Relaxed surfaces of Lu2AgGa (Fm-3m)

Miller indices refer to the conventional cell with roughly a = 7.0 Å. A slab's termination, or an adsorbate's site, needn't be the most stable one. Unless it was free, the lattice is the bulk crystal's, which may come from another functional.

A (110) slab (6 Ag, 6 Ga and 12 Lu atoms), relaxed in r2SCAN:
24
Lattice="4.9641 0 0 0 7.0203 0 0 0 27.6502" pbc="T T F"
Ga 0 3.51 7.535
Lu 2.482 1.806 7.601
Lu 2.482 5.215 7.601
Ag 0 0 7.782
Ga 2.482 0 10.068
Lu 0 1.759 10.11
Ag 2.482 3.51 10.119
Lu 0 5.261 10.11
Ag 0 0 12.569
Lu 2.482 1.752 12.575
Ga 0 3.51 12.584
Lu 2.482 5.269 12.575
Ga 2.482 0 15.066
Lu 0 1.758 15.075
Ag 2.482 3.51 15.081
Lu 0 5.262 15.075
Ag 0 0 17.531
Lu 2.482 1.751 17.54
Lu 2.482 5.269 17.54
Ga 0 3.51 17.583
Ag 2.482 3.51 19.868
Lu 0 1.705 20.049
Lu 0 5.316 20.049
Ga 2.482 0 20.115

A (111) slab (8 Ag, 8 Ga and 16 Lu atoms), relaxed in r2SCAN:
32
Lattice="4.9641 0 0 0 8.598 0 0 0 31.4526" pbc="T T F"
Ag 0 0.011 7.906
Lu 0 2.896 8.682
Lu 2.482 7.128 8.671
Ga 2.482 1.471 9.481
Ga 0 5.699 9.499
Lu 2.482 4.292 10.594
Lu 0 0.012 10.681
Ag 0 2.88 11.687
Ag 2.482 7.161 11.702
Lu 2.482 1.441 12.696
Lu 0 5.729 12.688
Ga 0 0.001 13.705
Ga 2.482 4.301 13.683
Lu 0 2.864 14.723
Lu 2.482 7.168 14.71
Ag 2.482 1.431 15.737
Ag 0 5.734 15.716
Lu 2.482 4.301 16.729
Lu 0 8.595 16.742
Ga 2.482 7.164 17.747
Ga 0 2.864 17.769
Lu 2.482 1.436 18.765
Lu 0 5.724 18.756
Ag 0 0.005 19.75
Ag 2.482 4.285 19.765
Lu 2.482 7.153 20.772
Lu 0 2.873 20.858
Ga 2.482 1.466 21.953
Ga 0 5.694 21.971
Lu 0 0.037 22.782
Lu 2.482 4.269 22.771
Ag 2.482 7.154 23.546

A (331) slab (14 Ag, 14 Ga and 28 Lu atoms), relaxed in r2SCAN:
56
Lattice="9.9282 0 0 2.482 10.819 0 0 0 26.5139" pbc="T T F"
Ag 2.484 10.619 7.933
Lu 5.031 9.073 8.144
Lu 9.86 9.075 8.139
Ga 2.482 7.478 8.344
Ga 7.445 7.412 8.401
Lu 4.93 5.765 8.797
Lu 9.962 5.765 8.795
Ag 2.483 3.995 9.35
Ag 7.442 4.081 9.329
Lu 4.98 2.265 9.583
Lu 9.911 2.291 9.61
Ga 2.512 0.624 9.866
Ga 7.417 0.589 9.891
Lu 7.44 9.773 10.426
Lu 2.489 9.734 10.546
Ag 4.962 7.989 10.911
Ag 9.931 7.996 10.899
Lu 2.478 6.267 11.217
Lu 7.45 6.291 11.235
Ga 4.962 4.547 11.62
Ga 9.929 4.553 11.646
Lu 2.485 2.802 12.018
Lu 7.442 2.806 11.995
Ag 4.969 1.16 12.515
Ag 9.923 1.189 12.552
Lu 4.966 10.268 12.865
Lu 9.925 10.256 12.866
Ga 7.442 8.571 13.232
Ga 2.486 8.511 13.281
Lu 4.962 6.815 13.649
Lu 9.931 6.826 13.648
Ag 2.477 5.104 13.999
Ag 7.451 5.075 13.962
Lu 4.961 3.461 14.496
Lu 9.932 3.458 14.519
Ga 2.484 1.716 14.894
Ga 7.445 1.711 14.868
Lu 2.478 10.792 15.279
Lu 7.45 10.816 15.297
Ag 4.966 9.094 15.603
Ag 9.925 9.087 15.615
Lu 7.439 7.348 15.968
Lu 2.488 7.31 16.088
Ga 4.934 5.639 16.648
Ga 9.957 5.674 16.623
Lu 2.466 3.998 16.931
Lu 7.463 3.973 16.904
Ag 9.932 2.183 17.185
Ag 4.963 2.269 17.164
Lu 2.516 0.499 17.717
Lu 7.412 0.499 17.719
Ga 2.483 9.671 18.113
Ga 7.446 9.604 18.17
Lu 4.897 8.01 18.37
Lu 9.996 8.008 18.375
Ag 7.444 6.464 18.581

A (211) slab (8 Ag, 8 Ga and 16 Lu atoms), relaxed in r2SCAN:
32
Lattice="4.9641 0 0 0 12.1595 0 0 0 25.271" pbc="T T F"
Lu 0 3.063 7.732
Lu 0 9.034 7.74
Ag 0 12.141 7.822
Ga 0 6.06 7.859
Ag 2.482 7.969 8.844
Ga 2.482 1.981 8.861
Lu 2.482 5.04 8.976
Lu 2.482 11.113 8.988
Lu 0 1.062 10.497
Ag 0 4.185 10.511
Ga 0 10.199 10.549
Lu 0 7.139 10.573
Ag 2.482 12.058 11.845
Lu 2.482 3.031 11.88
Ga 2.482 6.032 11.893
Lu 2.482 9.084 11.859
Ga 0 2.075 13.378
Lu 0 5.075 13.391
Ag 0 8.207 13.426
Lu 0 11.182 13.412
Lu 2.482 0.967 14.698
Ga 2.482 10.067 14.722
Ag 2.482 3.921 14.76
Lu 2.482 7.044 14.774
Lu 0 3.066 16.295
Lu 0 9.152 16.283
Ag 0 0.138 16.427
Ga 0 6.126 16.41
Ga 2.482 2.046 17.412
Ag 2.482 8.125 17.449
Lu 2.482 5.043 17.539
Lu 2.482 11.232 17.531
